Relaxed structures from a DFT study of these cases:
- H2 adsorbed on a full inhibitor layer of acetic acid (bound by AcOH → C2H3O2* + ½ H2; 7.6 per nm²) on bare Ru(0001)
- the reaction C2H3O2* + H2 → AcOH + H* at a full inhibitor layer of acetic acid (bound by AcOH → C2H3O2* + ½ H2; 7.6 per nm²) on bare Ru(0001)

They can include metastable forms and reference structures, such as a clean host or a free molecule. Learned potentials proposed many of the starting structures, and made any amorphous part.

A slab (C24H38O24Ru100), relaxed in r2SCAN+rVV10 with the first 50 atoms held:
186
Lattice="13.485 0 0 -6.7425 11.6784 0 0 0 27.5" pbc="T T F"
Ru 0 1.557 6
Ru 2.697 1.557 6
Ru 5.394 1.557 6
Ru 8.091 1.557 6
Ru 10.788 1.557 6
Ru -1.349 3.893 6
Ru 1.348 3.893 6
Ru 4.045 3.893 6
Ru 6.742 3.893 6
Ru 9.439 3.893 6
Ru -2.697 6.229 6
Ru 0 6.229 6
Ru 2.697 6.229 6
Ru 5.394 6.229 6
Ru 8.091 6.229 6
Ru -4.046 8.564 6
Ru -1.349 8.564 6
Ru 1.348 8.564 6
Ru 4.045 8.564 6
Ru 6.742 8.564 6
Ru -5.394 10.9 6
Ru -2.697 10.9 6
Ru 0 10.9 6
Ru 2.697 10.9 6
Ru 5.394 10.9 6
Ru 1.348 0.779 8.126
Ru 4.045 0.779 8.126
Ru 6.742 0.779 8.126
Ru 9.439 0.779 8.126
Ru 12.136 0.779 8.126
Ru 0 3.114 8.126
Ru 2.697 3.114 8.126
Ru 5.394 3.114 8.126
Ru 8.091 3.114 8.126
Ru 10.788 3.114 8.126
Ru -1.349 5.45 8.126
Ru 1.348 5.45 8.126
Ru 4.045 5.45 8.126
Ru 6.742 5.45 8.126
Ru 9.439 5.45 8.126
Ru -2.697 7.786 8.126
Ru 0 7.786 8.126
Ru 2.697 7.786 8.126
Ru 5.394 7.786 8.126
Ru 8.091 7.786 8.126
Ru -4.046 10.121 8.126
Ru -1.349 10.121 8.126
Ru 1.348 10.121 8.126
Ru 4.045 10.121 8.126
Ru 6.742 10.121 8.126
Ru 0.003 1.561 10.249
Ru 4.05 3.888 10.248
Ru 2.688 6.223 10.242
Ru 5.388 6.223 10.248
Ru 1.35 8.566 10.25
Ru 4.045 8.569 10.242
Ru 2.701 1.552 10.255
Ru 5.4 1.556 10.258
Ru 8.09 1.557 10.255
Ru 10.793 1.562 10.26
Ru -1.348 3.893 10.257
Ru 1.351 3.896 10.253
Ru 6.747 3.894 10.261
Ru 9.443 3.888 10.267
Ru -2.704 6.229 10.251
Ru -0.004 6.231 10.252
Ru 8.091 6.222 10.254
Ru -4.044 8.558 10.254
Ru -1.35 8.567 10.256
Ru 6.748 8.566 10.25
Ru -5.402 10.895 10.259
Ru -2.696 10.898 10.259
Ru -0.005 10.898 10.259
Ru 2.696 10.904 10.255
Ru 5.4 10.908 10.251
Ru 5.392 7.782 12.234
Ru 1.353 0.75 12.286
Ru 4.074 0.792 12.296
Ru 6.776 0.751 12.298
Ru 9.484 0.795 12.302
Ru 12.142 0.779 12.292
Ru 0.038 3.114 12.294
Ru 2.68 3.119 12.288
Ru 5.395 3.09 12.295
Ru 8.098 3.122 12.302
Ru 10.823 3.14 12.31
Ru -1.37 5.447 12.283
Ru 4.038 5.445 12.271
Ru 9.4 5.442 12.308
Ru 1.335 5.481 12.294
Ru 6.684 5.472 12.306
Ru -2.693 7.796 12.297
Ru 0.023 7.774 12.286
Ru 2.733 7.801 12.277
Ru 8.082 7.785 12.282
Ru -4.064 10.144 12.299
Ru -1.366 10.095 12.307
Ru 1.338 10.134 12.292
Ru 4.046 10.104 12.279
Ru 6.726 10.076 12.306
O 1.399 0.578 14.343
O 12.01 0.755 14.343
O -1.451 5.337 14.337
O 4.108 5.453 14.321
O 0.182 7.645 14.341
O 7.954 7.849 14.332
O -2.629 7.956 14.349
O 4.022 9.917 14.35
O 6.958 0.57 14.355
O 9.765 0.847 14.366
O 4.228 0.938 14.365
O 5.341 2.886 14.36
O 0.265 3.101 14.356
O 2.506 3.141 14.354
O 8.131 3.304 14.353
O 11.014 3.343 14.398
O 9.141 5.314 14.371
O 6.341 5.604 14.418
O 1.298 5.702 14.363
O 3.007 7.925 14.354
O 6.656 9.68 14.394
O -1.481 9.889 14.37
O 1.284 10.278 14.362
O -4.166 10.354 14.385
C 10.896 0.818 14.927
C 4.847 1.877 14.933
C 1.387 3.108 14.931
C -1.932 4.345 14.943
C 8.559 4.341 14.929
C 5.198 5.481 14.944
C 0.798 6.712 14.923
C 7.278 8.72 14.934
C -2.075 8.926 14.931
C 3.56 8.902 14.929
C -4.743 11.327 14.943
C 0.789 11.287 14.934
C 10.916 0.847 16.428
C 5.019 1.785 16.423
C 1.385 3.113 16.432
C -1.858 4.407 16.442
C 8.376 4.387 16.419
C 5.091 5.348 16.439
C 0.93 6.834 16.415
C 7.173 8.55 16.425
C 3.716 8.823 16.422
C -2.102 8.921 16.433
C 0.863 11.334 16.432
C -4.738 11.401 16.442
H 6.442 7.765 16.619
H 2.713 0.494 16.743
H 4.955 0.748 16.743
H 5.987 2.2 16.698
H 7.366 4.063 16.655
H 5.183 4.29 16.678
H -0.816 4.514 16.731
H 3.905 7.795 16.723
H 1.002 7.886 16.682
H 4.526 9.468 16.75
H 1.015 0.019 16.79
H 7.63 0.686 16.776
H 11.888 1.185 16.782
H 10.119 1.492 16.797
H 0.51 2.591 16.813
H 2.292 2.658 16.817
H 1.359 4.15 16.768
H -2.397 5.293 16.781
H 8.554 5.39 16.801
H 4.108 5.678 16.769
H 1.81 6.297 16.763
H 8.13 8.215 16.822
H -2.916 8.293 16.793
H -1.156 8.511 16.793
H -2.203 9.938 16.809
H -0.019 10.837 16.84
H 1.748 10.807 16.779
H 3.991 11.517 16.802
H 4.24 2.361 16.925
H 11.219 3.515 16.905
H 9.065 3.684 16.889
H 0.04 6.421 16.893
H 2.791 9.139 16.903
H 6.845 9.465 16.91
H -4.441 10.457 16.886
H 5.884 5.88 16.961
H 0.892 9.542 19.07
H 1.093 8.845 19.229

A slab (C24H38O24Ru100), relaxed in r2SCAN+rVV10 with the first 50 atoms held:
186
Lattice="13.485 0 0 -6.7425 11.6784 0 0 0 27.5" pbc="T T F"
Ru 0 1.557 6
Ru 2.697 1.557 6
Ru 5.394 1.557 6
Ru 8.091 1.557 6
Ru 10.788 1.557 6
Ru -1.349 3.893 6
Ru 1.348 3.893 6
Ru 4.045 3.893 6
Ru 6.742 3.893 6
Ru 9.439 3.893 6
Ru -2.697 6.229 6
Ru 0 6.229 6
Ru 2.697 6.229 6
Ru 5.394 6.229 6
Ru 8.091 6.229 6
Ru -4.046 8.564 6
Ru -1.349 8.564 6
Ru 1.348 8.564 6
Ru 4.045 8.564 6
Ru 6.742 8.564 6
Ru -5.394 10.9 6
Ru -2.697 10.9 6
Ru 0 10.9 6
Ru 2.697 10.9 6
Ru 5.394 10.9 6
Ru 1.348 0.779 8.126
Ru 4.045 0.779 8.126
Ru 6.742 0.779 8.126
Ru 9.439 0.779 8.126
Ru 12.136 0.779 8.126
Ru 0 3.114 8.126
Ru 2.697 3.114 8.126
Ru 5.394 3.114 8.126
Ru 8.091 3.114 8.126
Ru 10.788 3.114 8.126
Ru -1.349 5.45 8.126
Ru 1.348 5.45 8.126
Ru 4.045 5.45 8.126
Ru 6.742 5.45 8.126
Ru 9.439 5.45 8.126
Ru -2.697 7.786 8.126
Ru 0 7.786 8.126
Ru 2.697 7.786 8.126
Ru 5.394 7.786 8.126
Ru 8.091 7.786 8.126
Ru -4.046 10.121 8.126
Ru -1.349 10.121 8.126
Ru 1.348 10.121 8.126
Ru 4.045 10.121 8.126
Ru 6.742 10.121 8.126
Ru 0.004 1.562 10.248
Ru 4.05 3.888 10.248
Ru 2.688 6.224 10.242
Ru 5.388 6.223 10.247
Ru 4.045 8.569 10.242
Ru 2.701 1.552 10.255
Ru 5.4 1.555 10.258
Ru 8.09 1.556 10.256
Ru 10.793 1.561 10.26
Ru -1.348 3.893 10.257
Ru 1.351 3.896 10.253
Ru 6.747 3.894 10.261
Ru 9.442 3.888 10.266
Ru -2.705 6.229 10.251
Ru -0.004 6.231 10.252
Ru 8.091 6.222 10.254
Ru -4.044 8.558 10.254
Ru -1.35 8.567 10.257
Ru 1.349 8.566 10.25
Ru 6.748 8.566 10.25
Ru -5.402 10.895 10.259
Ru -2.696 10.898 10.26
Ru -0.005 10.898 10.259
Ru 2.696 10.904 10.256
Ru 5.399 10.907 10.25
Ru 5.392 7.782 12.234
Ru 1.353 0.75 12.286
Ru 4.074 0.792 12.297
Ru 6.776 0.751 12.3
Ru 9.485 0.795 12.304
Ru 12.143 0.779 12.289
Ru 0.038 3.114 12.293
Ru 2.68 3.119 12.288
Ru 5.395 3.09 12.294
Ru 8.098 3.122 12.3
Ru 10.823 3.14 12.309
Ru -1.37 5.446 12.284
Ru 4.038 5.444 12.271
Ru 9.4 5.441 12.308
Ru 1.335 5.481 12.293
Ru 6.684 5.472 12.306
Ru -2.693 7.795 12.296
Ru 0.023 7.774 12.288
Ru 2.733 7.801 12.277
Ru 8.082 7.785 12.283
Ru -4.064 10.144 12.298
Ru -1.367 10.095 12.308
Ru 1.337 10.134 12.293
Ru 4.046 10.103 12.28
Ru 6.726 10.076 12.303
O 1.401 0.577 14.344
O 12.017 0.754 14.335
O -1.453 5.337 14.339
O 4.108 5.456 14.321
O 0.181 7.643 14.344
O 7.948 7.852 14.336
O -2.632 7.954 14.346
O 6.959 0.573 14.358
O 9.772 0.848 14.372
O 4.228 0.94 14.365
O 5.34 2.889 14.36
O 0.264 3.1 14.355
O 2.505 3.142 14.353
O 8.13 3.302 14.35
O 11.013 3.342 14.397
O 9.139 5.312 14.373
O 6.342 5.603 14.417
O 1.297 5.699 14.361
O 3 7.925 14.354
O 6.653 9.687 14.389
O -1.483 9.887 14.373
O 4.02 9.915 14.353
O 1.282 10.281 14.364
O -4.166 10.353 14.382
C 10.907 0.825 14.926
C 4.847 1.88 14.932
C 1.386 3.105 14.929
C -1.937 4.345 14.944
C 8.558 4.337 14.928
C 5.199 5.485 14.944
C 0.795 6.708 14.924
C 7.265 8.722 14.932
C -2.082 8.925 14.931
C 3.545 8.906 14.931
C -4.742 11.325 14.942
C 0.791 11.291 14.937
C 10.953 0.869 16.426
C 5.019 1.788 16.423
C 1.382 3.1 16.43
C -1.872 4.409 16.443
C 8.372 4.375 16.418
C 5.09 5.362 16.44
C 0.922 6.815 16.417
C 7.13 8.549 16.42
C 3.666 8.84 16.428
C -2.124 8.916 16.432
C 0.886 11.34 16.434
C -4.735 11.393 16.442
H 7.351 4.085 16.645
H 6.359 7.799 16.598
H 2.745 0.457 16.745
H 4.984 0.748 16.737
H 11.887 1.325 16.748
H 5.974 2.229 16.702
H 5.13 4.301 16.682
H -0.829 4.474 16.74
H 3.831 7.814 16.746
H 0.963 7.865 16.701
H 1.03 0.041 16.796
H 7.513 0.681 16.791
H 10.095 1.413 16.817
H 0.508 2.572 16.804
H 2.289 2.642 16.813
H 1.352 4.135 16.776
H -2.379 5.315 16.777
H 8.584 5.368 16.812
H 4.124 5.737 16.77
H 1.819 6.3 16.756
H 8.063 8.169 16.834
H -2.976 8.331 16.776
H -1.21 8.449 16.8
H 4.478 9.475 16.77
H -2.174 9.934 16.815
H 1.848 10.95 16.752
H 4.177 11.526 16.808
H 4.224 2.339 16.927
H 11.167 3.534 16.905
H 9.033 3.643 16.882
H 0.048 6.366 16.89
H 2.733 9.178 16.879
H 6.833 9.475 16.905
H -4.466 10.436 16.879
H 0.099 10.713 16.859
H 5.906 5.859 16.957
H -0.069 1.974 19.302
H -0.794 1.83 19.376

A slab (C24H36O24Ru100), relaxed in r2SCAN+rVV10 with the first 50 atoms held:
184
Lattice="13.485 0 0 -6.7425 11.6784 0 0 0 27.5" pbc="T T F"
Ru 0 1.557 6
Ru 2.697 1.557 6
Ru 5.394 1.557 6
Ru 8.091 1.557 6
Ru 10.788 1.557 6
Ru -1.349 3.893 6
Ru 1.348 3.893 6
Ru 4.045 3.893 6
Ru 6.742 3.893 6
Ru 9.439 3.893 6
Ru -2.697 6.229 6
Ru 0 6.229 6
Ru 2.697 6.229 6
Ru 5.394 6.229 6
Ru 8.091 6.229 6
Ru -4.046 8.564 6
Ru -1.349 8.564 6
Ru 1.348 8.564 6
Ru 4.045 8.564 6
Ru 6.742 8.564 6
Ru -5.394 10.9 6
Ru -2.697 10.9 6
Ru 0 10.9 6
Ru 2.697 10.9 6
Ru 5.394 10.9 6
Ru 1.348 0.779 8.126
Ru 4.045 0.779 8.126
Ru 6.742 0.779 8.126
Ru 9.439 0.779 8.126
Ru 12.136 0.779 8.126
Ru 0 3.114 8.126
Ru 2.697 3.114 8.126
Ru 5.394 3.114 8.126
Ru 8.091 3.114 8.126
Ru 10.788 3.114 8.126
Ru -1.349 5.45 8.126
Ru 1.348 5.45 8.126
Ru 4.045 5.45 8.126
Ru 6.742 5.45 8.126
Ru 9.439 5.45 8.126
Ru -2.697 7.786 8.126
Ru 0 7.786 8.126
Ru 2.697 7.786 8.126
Ru 5.394 7.786 8.126
Ru 8.091 7.786 8.126
Ru -4.046 10.121 8.126
Ru -1.349 10.121 8.126
Ru 1.348 10.121 8.126
Ru 4.045 10.121 8.126
Ru 6.742 10.121 8.126
Ru 0.003 1.561 10.248
Ru 4.05 3.889 10.249
Ru 2.688 6.223 10.243
Ru 5.388 6.223 10.248
Ru 4.045 8.569 10.242
Ru 2.701 1.552 10.254
Ru 5.4 1.555 10.258
Ru 8.09 1.556 10.255
Ru 10.793 1.561 10.26
Ru -1.348 3.893 10.257
Ru 1.351 3.896 10.253
Ru 6.747 3.894 10.261
Ru 9.442 3.888 10.266
Ru -2.705 6.229 10.251
Ru -0.003 6.23 10.252
Ru 8.092 6.221 10.253
Ru -4.044 8.559 10.253
Ru -1.35 8.567 10.256
Ru 1.35 8.566 10.25
Ru 6.748 8.566 10.25
Ru -5.403 10.895 10.26
Ru -2.696 10.898 10.259
Ru -0.004 10.898 10.259
Ru 2.696 10.904 10.255
Ru 5.4 10.908 10.251
Ru 5.393 7.782 12.234
Ru 1.352 0.75 12.284
Ru 4.074 0.792 12.296
Ru 6.776 0.751 12.299
Ru 9.483 0.795 12.301
Ru 12.141 0.779 12.294
Ru 0.038 3.114 12.293
Ru 2.68 3.119 12.289
Ru 5.395 3.089 12.295
Ru 8.098 3.122 12.301
Ru 10.823 3.14 12.31
Ru -1.37 5.447 12.283
Ru 4.039 5.445 12.273
Ru 9.4 5.441 12.308
Ru 1.336 5.481 12.295
Ru 6.685 5.471 12.305
Ru -2.693 7.796 12.297
Ru 0.024 7.774 12.286
Ru 2.733 7.802 12.278
Ru 8.083 7.785 12.28
Ru -4.064 10.144 12.3
Ru -1.367 10.095 12.306
Ru 1.338 10.134 12.294
Ru 4.046 10.104 12.277
Ru 6.726 10.075 12.307
O 1.394 0.579 14.339
O 12.005 0.752 14.346
O -1.449 5.336 14.336
O 4.115 5.456 14.325
O 0.184 7.645 14.341
O 7.962 7.845 14.329
O -2.626 7.952 14.35
O 4.025 9.919 14.344
O 6.95 0.565 14.356
O 9.76 0.843 14.363
O 4.222 0.939 14.365
O 5.338 2.886 14.361
O 0.264 3.102 14.354
O 2.505 3.141 14.356
O 8.131 3.302 14.352
O 11.016 3.341 14.399
O 9.144 5.31 14.371
O 6.349 5.602 14.413
O 1.301 5.703 14.365
O 3.012 7.926 14.357
O 6.658 9.673 14.398
O -1.48 9.887 14.368
O 1.281 10.276 14.367
O -4.167 10.358 14.388
C 10.89 0.807 14.927
C 4.835 1.883 14.934
C 1.384 3.107 14.931
C -1.923 4.34 14.943
C 8.562 4.337 14.928
C 5.208 5.482 14.944
C 0.802 6.714 14.924
C 7.289 8.716 14.934
C -2.063 8.918 14.931
C 3.571 8.903 14.927
C -4.75 11.329 14.942
C 0.768 11.275 14.937
C 10.896 0.817 16.428
C 4.984 1.806 16.427
C 1.379 3.108 16.432
C -1.835 4.398 16.44
C 8.389 4.377 16.42
C 5.112 5.348 16.439
C 0.938 6.841 16.414
C 7.208 8.549 16.427
C 3.748 8.826 16.418
C -2.064 8.909 16.432
C 0.799 11.321 16.437
C -4.765 11.404 16.441
H 6.511 7.737 16.634
H 5.988 2.125 16.702
H 7.397 4.008 16.668
H 5.248 4.297 16.68
H -0.8 4.575 16.718
H 3.914 7.796 16.724
H 1.06 7.891 16.67
H 4.579 9.455 16.726
H 2.656 0.519 16.751
H 7.827 0.641 16.765
H 4.811 0.79 16.772
H 11.894 1.035 16.802
H 10.177 1.552 16.79
H 0.494 2.6 16.808
H 2.276 2.636 16.818
H 1.37 4.144 16.772
H -2.428 5.244 16.791
H 8.528 5.388 16.798
H 4.12 5.644 16.776
H 1.792 6.268 16.77
H -2.749 8.151 16.808
H 8.183 8.252 16.811
H -1.054 8.689 16.778
H -2.339 9.895 16.805
H 1.492 10.586 16.834
H -0.2 11.103 16.814
H 3.837 11.517 16.789
H -5.767 11.67 16.775
H 4.265 2.472 16.906
H 11.306 3.478 16.902
H 9.115 3.709 16.883
H 0.028 6.48 16.897
H 2.841 9.174 16.912
H 6.854 9.452 16.916
H -4.447 10.469 16.892
H 5.889 5.908 16.954

A slab (C22H34O22Ru100), relaxed in r2SCAN+rVV10 with the first 50 atoms held:
178
Lattice="13.485 0 0 -6.7425 11.6784 0 0 0 27.5" pbc="T T F"
Ru 0 1.557 6
Ru 2.697 1.557 6
Ru 5.394 1.557 6
Ru 8.091 1.557 6
Ru 10.788 1.557 6
Ru -1.349 3.893 6
Ru 1.348 3.893 6
Ru 4.045 3.893 6
Ru 6.742 3.893 6
Ru 9.439 3.893 6
Ru -2.697 6.229 6
Ru 0 6.229 6
Ru 2.697 6.229 6
Ru 5.394 6.229 6
Ru 8.091 6.229 6
Ru -4.046 8.564 6
Ru -1.349 8.564 6
Ru 1.348 8.564 6
Ru 4.045 8.564 6
Ru 6.742 8.564 6
Ru -5.394 10.9 6
Ru -2.697 10.9 6
Ru 0 10.9 6
Ru 2.697 10.9 6
Ru 5.394 10.9 6
Ru 1.348 0.779 8.126
Ru 4.045 0.779 8.126
Ru 6.742 0.779 8.126
Ru 9.439 0.779 8.126
Ru 12.136 0.779 8.126
Ru 0 3.114 8.126
Ru 2.697 3.114 8.126
Ru 5.394 3.114 8.126
Ru 8.091 3.114 8.126
Ru 10.788 3.114 8.126
Ru -1.349 5.45 8.126
Ru 1.348 5.45 8.126
Ru 4.045 5.45 8.126
Ru 6.742 5.45 8.126
Ru 9.439 5.45 8.126
Ru -2.697 7.786 8.126
Ru 0 7.786 8.126
Ru 2.697 7.786 8.126
Ru 5.394 7.786 8.126
Ru 8.091 7.786 8.126
Ru -4.046 10.121 8.126
Ru -1.349 10.121 8.126
Ru 1.348 10.121 8.126
Ru 4.045 10.121 8.126
Ru 6.742 10.121 8.126
Ru 2.705 1.549 10.24
Ru -0.002 1.561 10.234
Ru -1.352 3.899 10.243
Ru 1.35 3.895 10.236
Ru 4.046 8.566 10.239
Ru 5.4 1.56 10.264
Ru 8.088 1.557 10.255
Ru 10.789 1.56 10.258
Ru 4.045 3.891 10.256
Ru 6.745 3.897 10.265
Ru 9.441 3.889 10.263
Ru -2.7 6.233 10.253
Ru 0 6.23 10.256
Ru 2.69 6.216 10.252
Ru 5.389 6.221 10.253
Ru 8.096 6.226 10.254
Ru -4.044 8.567 10.261
Ru -1.348 8.567 10.261
Ru 1.348 8.565 10.254
Ru 6.748 8.565 10.252
Ru -5.402 10.898 10.257
Ru -2.698 10.9 10.268
Ru -0.005 10.901 10.263
Ru 2.695 10.903 10.256
Ru 5.401 10.908 10.251
Ru 5.397 7.779 12.236
Ru 1.349 0.793 12.277
Ru 4.068 0.806 12.303
Ru 6.773 0.756 12.303
Ru 9.485 0.791 12.302
Ru 12.143 0.779 12.288
Ru 0.031 3.115 12.251
Ru 2.597 3.076 12.271
Ru 5.439 3.076 12.341
Ru 8.107 3.124 12.302
Ru 10.835 3.133 12.3
Ru -1.358 5.439 12.287
Ru 1.336 5.447 12.307
Ru 9.421 5.439 12.304
Ru 4.045 5.498 12.336
Ru 6.711 5.474 12.306
Ru -2.695 7.801 12.301
Ru 0.027 7.764 12.3
Ru 2.726 7.802 12.275
Ru 8.086 7.793 12.288
Ru -1.367 10.096 12.31
Ru 1.334 10.133 12.3
Ru 4.047 10.097 12.276
Ru 6.728 10.078 12.307
Ru -4.074 10.169 12.322
H 3.921 3.852 13.091
O 1.389 0.737 14.323
O 12.015 0.711 14.345
O 2.936 7.942 14.345
O 7.976 7.879 14.34
O 4.034 9.887 14.343
O 6.928 0.556 14.359
O 9.769 0.819 14.363
O 4.169 1.035 14.383
O 5.45 2.874 14.442
O 8.221 3.292 14.36
O 11.174 3.258 14.389
O -1.376 5.287 14.359
O 9.255 5.29 14.361
O 1.312 5.619 14.373
O 4.234 5.649 14.429
O 6.474 5.565 14.404
O 0.198 7.573 14.359
O -2.633 7.954 14.354
O 6.676 9.71 14.397
O -1.491 9.889 14.375
O 1.268 10.272 14.374
O -4.206 10.486 14.431
C 10.898 0.754 14.927
C -1.737 4.236 14.944
C 8.692 4.313 14.93
C 0.802 6.627 14.937
C 7.326 8.772 14.941
C -2.062 8.912 14.938
C 3.539 8.885 14.92
C 0.734 11.262 14.943
C 4.832 1.921 14.986
C 5.356 5.548 14.99
C -4.777 11.485 14.951
C 10.896 0.717 16.428
C -1.403 4.131 16.406
C 8.628 4.338 16.43
C 0.904 6.713 16.433
C 7.31 8.659 16.441
C 3.72 8.787 16.409
C -2.041 8.889 16.439
C 0.725 11.303 16.443
C -4.846 11.621 16.445
C 4.847 1.859 16.489
H -0.315 4.105 16.495
C 5.347 5.374 16.484
H 2.296 0.916 16.724
H 5.508 4.316 16.682
H 1.2 7.723 16.711
H 3.755 7.744 16.713
H 6.718 7.786 16.714
H 4.626 9.308 16.706
H -5.897 11.61 16.734
H 7.887 0.573 16.777
H 11.903 0.845 16.817
H 4.595 0.857 16.827
H 10.233 1.495 16.809
H -1.819 3.231 16.846
H 7.721 3.843 16.769
H 9.481 3.785 16.826
H 8.673 5.364 16.793
H 1.623 5.988 16.809
H -2.633 8.056 16.814
H 8.327 8.491 16.795
H -1.007 8.786 16.77
H -2.423 9.835 16.823
H -0.306 11.244 16.786
H 3.755 11.436 16.754
H 5.831 2.143 16.859
H 4.107 2.558 16.886
H -1.764 5.015 16.931
H 4.384 5.662 16.899
H -0.075 6.519 16.87
H 2.873 9.256 16.911
H 6.882 9.541 16.908
H 1.287 10.473 16.863
H 6.159 5.919 16.958
H -4.31 10.829 16.961

A slab (C22H34O22Ru100), relaxed in r2SCAN+rVV10 with the first 50 atoms held:
178
Lattice="13.485 0 0 -6.7425 11.6784 0 0 0 27.5" pbc="T T F"
Ru 0 1.557 6
Ru 2.697 1.557 6
Ru 5.394 1.557 6
Ru 8.091 1.557 6
Ru 10.788 1.557 6
Ru -1.348 3.893 6
Ru 1.348 3.893 6
Ru 4.045 3.893 6
Ru 6.742 3.893 6
Ru 9.44 3.893 6
Ru -2.697 6.228 6
Ru 0 6.228 6
Ru 2.697 6.228 6
Ru 5.394 6.228 6
Ru 8.091 6.228 6
Ru -4.045 8.564 6
Ru -1.348 8.564 6
Ru 1.348 8.564 6
Ru 4.045 8.564 6
Ru 6.742 8.564 6
Ru -5.394 10.9 6
Ru -2.697 10.9 6
Ru 0 10.9 6
Ru 2.697 10.9 6
Ru 5.394 10.9 6
Ru 1.348 0.779 8.126
Ru 4.045 0.779 8.126
Ru 6.742 0.779 8.126
Ru 9.44 0.779 8.126
Ru 12.136 0.779 8.126
Ru 0 3.114 8.126
Ru 2.697 3.114 8.126
Ru 5.394 3.114 8.126
Ru 8.091 3.114 8.126
Ru 10.788 3.114 8.126
Ru -1.348 5.45 8.126
Ru 1.348 5.45 8.126
Ru 4.045 5.45 8.126
Ru 6.742 5.45 8.126
Ru 9.44 5.45 8.126
Ru -2.697 7.786 8.126
Ru 0 7.786 8.126
Ru 2.697 7.786 8.126
Ru 5.394 7.786 8.126
Ru 8.091 7.786 8.126
Ru -4.045 10.121 8.126
Ru -1.348 10.121 8.126
Ru 1.348 10.121 8.126
Ru 4.045 10.121 8.126
Ru 6.742 10.121 8.126
Ru -0.004 1.561 10.24
Ru 2.704 1.552 10.25
Ru -1.358 3.9 10.238
Ru 1.351 3.89 10.245
Ru 4.057 3.891 10.235
Ru 2.689 6.22 10.244
Ru 5.39 6.223 10.248
Ru 4.045 8.566 10.244
Ru 5.399 1.554 10.259
Ru 8.088 1.556 10.258
Ru 10.792 1.558 10.259
Ru 6.746 3.894 10.262
Ru 9.443 3.886 10.266
Ru -2.704 6.232 10.252
Ru -0.002 6.229 10.254
Ru 8.094 6.22 10.255
Ru -4.044 8.564 10.259
Ru -1.348 8.565 10.261
Ru 1.348 8.565 10.254
Ru 6.749 8.566 10.253
Ru -5.403 10.897 10.265
Ru -2.698 10.897 10.267
Ru -0.005 10.899 10.263
Ru 2.695 10.902 10.257
Ru 5.4 10.905 10.254
Ru 5.394 7.779 12.239
Ru 1.346 0.773 12.285
Ru 4.063 0.801 12.3
Ru 6.768 0.754 12.302
Ru 9.482 0.793 12.302
Ru 12.141 0.775 12.295
Ru 0.046 3.116 12.27
Ru 2.658 3.12 12.27
Ru 5.386 3.092 12.296
Ru 8.101 3.121 12.306
Ru 10.841 3.13 12.302
Ru -1.361 5.441 12.287
Ru 4.035 5.433 12.281
Ru 9.414 5.434 12.307
Ru 1.34 5.457 12.302
Ru 6.688 5.468 12.307
Ru -2.692 7.797 12.301
Ru 0.031 7.766 12.298
Ru 2.733 7.793 12.277
Ru 8.088 7.783 12.279
Ru -1.369 10.093 12.31
Ru 1.336 10.135 12.302
Ru 4.043 10.096 12.281
Ru 6.726 10.069 12.317
Ru -4.071 10.156 12.322
H 1.347 3.054 13.514
O 1.361 0.646 14.331
O 4.127 5.415 14.342
O 7.995 7.839 14.321
O 3.007 7.899 14.349
O 4.016 9.894 14.35
O 6.907 0.572 14.356
O 12.001 0.711 14.351
O 9.756 0.831 14.362
O 4.147 1.005 14.379
O 5.303 2.922 14.371
O 8.166 3.302 14.366
O 11.158 3.268 14.391
O -1.382 5.294 14.357
O 9.224 5.287 14.368
O 1.309 5.64 14.37
O 6.362 5.604 14.408
O 0.21 7.599 14.358
O -2.617 7.945 14.353
O 6.669 9.65 14.418
O -1.486 9.886 14.372
O 1.259 10.291 14.379
O -4.192 10.426 14.432
C 10.883 0.764 14.93
C -1.742 4.242 14.941
C 8.646 4.319 14.936
C 0.803 6.645 14.936
C 7.344 8.718 14.943
C -2.046 8.904 14.936
C 3.56 8.874 14.927
C 0.715 11.278 14.943
C 4.754 1.948 14.953
C 5.228 5.467 14.95
C -4.779 11.415 14.957
C 10.875 0.742 16.431
C -1.391 4.132 16.398
C 8.563 4.363 16.436
C 0.897 6.723 16.433
C 7.397 8.593 16.441
C 3.723 8.794 16.419
C -2.013 8.876 16.436
C 0.694 11.321 16.443
C 4.793 1.937 16.455
H -0.302 4.073 16.468
C 5.166 5.382 16.451
C -4.835 11.562 16.451
H 2.234 0.889 16.71
H 7.029 7.607 16.721
H 1.213 7.725 16.719
H 3.701 7.759 16.749
H 8.441 8.643 16.748
H 4.653 9.277 16.711
H 7.873 0.584 16.779
H 4.549 0.948 16.834
H 11.883 0.858 16.821
H 10.222 1.533 16.801
H 5.784 2.236 16.793
H 4.065 2.656 16.837
H -1.826 3.246 16.849
H 7.814 3.66 16.792
H 5.746 4.525 16.782
H 4.133 5.281 16.775
H 8.333 5.377 16.761
H 1.595 5.98 16.812
H -2.588 8.034 16.815
H -0.975 8.792 16.759
H -2.406 9.816 16.826
H -0.343 11.287 16.775
H -5.878 11.471 16.757
H 3.72 11.469 16.765
H 9.53 4.083 16.856
H -1.715 5.029 16.926
H 5.607 6.27 16.903
H -0.09 6.55 16.861
H 2.9 9.325 16.899
H 6.823 9.368 16.941
H 1.233 10.481 16.87
H -4.233 10.821 16.969
